Relaxed surfaces of SiSr23O24 (Cm)

Miller indices refer to the conventional cell with roughly a = 10.3 Å, b = 7.3 Å, c = 21.9 Å, beta = 89.4°. A slab's termination, or an adsorbate's site, needn't be the most stable one. Unless it was free, the lattice is the bulk crystal's, which may come from another functional.

A (100) slab (48 O, 2 Si and 46 Sr atoms), relaxed in r2SCAN with the first 48 atoms held:
96
Lattice="7.3095 0 0 0 22.0067 0 0 0 23.7264" pbc="T T F"
O 3.655 21.888 10.086
Sr 1.861 1.785 10.307
Sr 5.448 1.785 10.307
O 0 3.592 10.302
O 0 21.625 10.253
O 3.655 3.583 10.385
Sr 1.828 5.419 10.404
Sr 5.481 5.419 10.404
O 0 7.289 10.473
O 3.655 7.29 10.456
Sr 1.827 9.072 10.522
Sr 5.482 9.072 10.522
O 0 10.958 10.582
O 3.655 10.958 10.582
Sr 1.827 12.73 10.639
Sr 5.482 12.73 10.639
O 0 14.617 10.684
O 3.655 14.614 10.716
O 3.655 18.266 10.746
Sr 1.832 16.403 10.76
Sr 5.477 16.403 10.76
Sr 1.995 20.182 10.815
Sr 5.315 20.182 10.815
O 0 18.259 10.883
O 1.612 1.889 12.843
O 5.697 1.889 12.843
Sr 0 0.127 12.936
Sr 3.655 3.354 12.929
Sr 0 3.655 12.91
O 1.84 5.446 12.979
O 5.47 5.446 12.979
Sr 3.655 7.145 13.034
Sr 0 7.2 13.036
O 1.823 9.068 13.096
O 5.487 9.068 13.096
Sr 0 10.827 13.152
Sr 3.655 10.809 13.152
O 1.831 12.707 13.213
O 5.479 12.707 13.213
Sr 3.655 14.439 13.27
Sr 0 14.475 13.269
O 1.78 16.354 13.328
O 5.53 16.354 13.328
Sr 0 18.126 13.347
Sr 3.655 17.996 13.434
O 2.258 20.02 13.49
O 5.051 20.02 13.49
Si 3.655 21.123 13.651
Sr 3.655 0.379 7.732
Sr 0 3.434 7.786
Sr 3.655 3.883 7.798
O 2.054 2.137 7.926
O 5.256 2.137 7.926
Sr 0 7.294 7.917
Sr 3.655 7.396 7.925
O 1.836 5.688 7.957
O 5.474 5.688 7.957
Sr 0 10.961 8.041
Sr 3.655 10.997 8.043
O 1.837 9.279 8.057
O 5.472 9.279 8.057
O 1.816 12.887 8.167
O 5.494 12.887 8.167
Sr 0 14.57 8.161
Sr 3.655 14.624 8.162
O 1.909 16.503 8.277
O 5.401 16.503 8.277
Sr 0 18.095 8.297
Sr 3.655 18.24 8.276
O 1.371 20.097 8.431
O 5.939 20.097 8.431
Si 0 21.159 8.51
Sr 1.801 1.685 15.34
Sr 5.509 1.685 15.34
O 3.655 21.542 15.32
O 0 3.442 15.443
O 3.655 3.389 15.415
O 0 21.784 15.417
Sr 1.833 5.299 15.5
Sr 5.477 5.299 15.5
O 0 7.118 15.533
O 3.655 7.119 15.544
Sr 1.828 8.933 15.627
Sr 5.481 8.933 15.627
O 0 10.796 15.647
O 3.655 10.794 15.647
O 3.655 14.471 15.75
Sr 1.826 12.579 15.75
Sr 5.483 12.579 15.75
O 0 14.458 15.769
O 0 18.164 15.802
Sr 1.822 16.235 15.893
Sr 5.487 16.235 15.893
O 3.655 18.091 15.877
Sr 1.777 19.93 15.93
Sr 5.533 19.93 15.93

A (013) slab (96 O, 4 Si and 92 Sr atoms), relaxed in r2SCAN with the first 96 atoms held:
192
Lattice="10.2916 0 0 -0.7072 31.0588 0 0 0 23.9817" pbc="T T F"
Si 4.966 27.982 10.288
O 4.84 26.211 10.495
O 6.7 28.26 10.566
Sr 9.961 2.486 10.674
Sr 4.8 18.081 10.739
Sr -0.296 23.183 10.665
Sr 2.162 26.079 10.736
O 1.378 28.442 10.747
Sr 2.245 0.002 10.825
Sr 7.391 0.049 10.777
O 4.777 0.309 10.78
O 2.182 2.595 10.782
O 7.411 2.59 10.778
Sr 2.225 5.181 10.779
Sr 7.371 5.18 10.78
O 4.799 5.267 10.849
O 2.217 7.796 10.807
Sr 4.799 7.752 10.763
O 7.38 7.796 10.807
Sr 9.944 7.791 10.802
Sr 2.226 10.349 10.772
Sr 7.372 10.349 10.772
O 4.799 10.408 10.824
O 9.944 10.401 10.831
Sr 4.799 12.942 10.776
Sr 9.944 12.928 10.763
O 2.226 12.975 10.81
O 7.371 12.975 10.81
Sr 2.226 15.521 10.768
Sr 7.372 15.521 10.768
O -0.347 15.561 10.812
O 4.799 15.566 10.807
Sr -0.348 18.106 10.765
O 2.241 18.147 10.805
O 7.355 18.148 10.806
O -0.349 20.695 10.832
Sr 2.228 20.701 10.778
Sr 7.374 20.708 10.771
O 4.797 20.762 10.764
O 2.292 23.311 10.793
Sr 4.759 23.273 10.754
O 7.301 23.313 10.794
Sr 4.787 2.699 10.886
O 9.944 5.25 10.866
Sr 7.308 25.843 10.972
Sr 9.365 28.681 10.985
O 9.923 0.006 11.085
O -0.306 25.603 11.105
Si -0.18 25.401 12.876
O -0.306 23.631 13.083
O 1.554 25.679 13.154
Sr -0.346 15.5 13.327
Sr 4.849 20.602 13.253
Sr -0.387 20.692 13.343
Sr 7.308 23.499 13.324
O 6.524 25.862 13.336
Sr 4.108 30.965 13.262
O 2.265 0.01 13.366
O 7.328 0.014 13.37
Sr 2.225 2.599 13.368
Sr 7.371 2.601 13.367
O 9.944 2.687 13.437
O 2.234 5.216 13.395
Sr 4.798 5.211 13.391
O 7.363 5.216 13.395
Sr 9.945 5.172 13.351
Sr 2.226 7.769 13.36
O 4.799 7.821 13.419
Sr 7.372 7.769 13.36
O 9.944 7.828 13.412
Sr 4.799 10.348 13.351
O 2.226 10.395 13.398
O 7.372 10.395 13.398
Sr 9.945 10.361 13.364
Sr 2.226 12.941 13.356
Sr 7.372 12.941 13.356
O 4.799 12.981 13.4
O 9.944 12.986 13.395
Sr 4.798 15.526 13.353
O 2.21 15.568 13.395
O 7.387 15.566 13.393
Sr 2.228 18.127 13.359
O 4.797 18.114 13.42
Sr 7.374 18.121 13.366
O -0.349 18.182 13.353
O 2.155 20.732 13.382
O 7.438 20.731 13.381
Sr 1.538 28.528 13.365
Sr 6.684 28.48 13.413
O 9.215 28.788 13.369
Sr 9.933 0.119 13.474
O 4.799 2.669 13.454
Sr 2.162 23.262 13.561
Sr 4.219 26.101 13.574
O 4.84 23.022 13.693
O 4.07 28.484 13.673
Si -0.032 30.244 7.578
Sr 4.933 25.74 8.063
O -0.395 28.714 8.084
Sr 7.151 28.859 8.077
O 1.462 30.681 8.135
Sr 7.559 2.556 8.212
Sr 2.11 2.772 8.21
Sr 4.833 5.175 8.247
Sr 9.946 10.371 8.245
Sr 2.226 12.946 8.246
Sr 7.371 12.946 8.246
Sr -0.348 15.526 8.24
Sr 4.799 15.519 8.23
Sr 2.227 18.106 8.242
Sr 7.369 18.109 8.241
Sr -0.34 20.653 8.194
Sr 4.789 20.687 8.224
O -0.356 23.342 8.224
Sr 2.222 23.306 8.247
Sr -0.435 25.818 8.21
O 7.169 0.029 8.325
O 4.717 2.654 8.298
O 9.977 2.956 8.309
O 2.25 5.238 8.292
O 7.348 5.253 8.296
Sr 9.909 5.314 8.282
Sr 2.237 7.789 8.252
O 4.798 7.83 8.291
Sr 7.359 7.799 8.252
O 9.946 7.885 8.304
O 2.232 10.408 8.292
Sr 4.797 10.372 8.252
O 7.365 10.411 8.292
O 4.798 12.989 8.288
O 9.945 12.993 8.285
O 2.227 15.567 8.286
O 7.37 15.566 8.286
O -0.345 18.149 8.27
O 4.795 18.144 8.278
O 2.206 20.731 8.284
O 7.387 20.708 8.285
Sr 7.38 23.248 8.261
O 4.793 23.281 8.307
O 7.413 25.79 8.314
O 2.098 25.879 8.295
Sr 4.859 0.254 8.401
O 4.827 28.162 8.544
Sr 2.264 28.323 8.574
Si 5.071 22.774 15.498
O 4.929 21.039 15.639
O 6.788 23.064 15.651
O 2.219 2.635 15.841
O 7.385 2.636 15.844
O 2.227 7.821 15.848
O 7.37 7.821 15.848
O 2.224 12.995 15.845
O 7.367 12.993 15.845
O -0.346 15.574 15.832
O 4.781 15.599 15.844
O 7.317 18.129 15.844
O -0.437 20.667 15.821
O 1.443 23.384 15.793
Sr 9.277 28.272 15.825
O 1.497 28.458 15.826
O 6.716 28.47 15.823
Sr 2.198 0.022 15.923
Sr 7.411 0.017 15.923
O 4.802 0.108 15.857
O 9.955 0.124 15.946
Sr 4.803 2.585 15.915
Sr 2.231 5.194 15.918
Sr 7.368 5.194 15.917
O 4.799 5.259 15.871
O 9.946 5.252 15.877
Sr 4.799 7.788 15.932
Sr 9.944 7.777 15.919
Sr 2.225 10.362 15.913
O 4.797 10.416 15.853
Sr 7.371 10.362 15.913
O 9.944 10.416 15.855
Sr 4.799 12.944 15.912
Sr 9.939 12.946 15.914
Sr 2.204 15.52 15.906
Sr 7.384 15.537 15.906
Sr -0.303 18.123 15.894
Sr 4.749 18.057 15.909
O 2.237 18.193 15.856
Sr 7.412 20.605 15.894
O 4.11 26.264 15.882
Sr 9.946 2.647 15.968
Sr 2.056 20.98 15.971
Sr 9.469 23.572 15.986
Sr 6.613 25.948 16.011
Sr 4.092 28.638 16.05
Sr 1.736 25.872 16.177
O 9.207 25.847 16.43
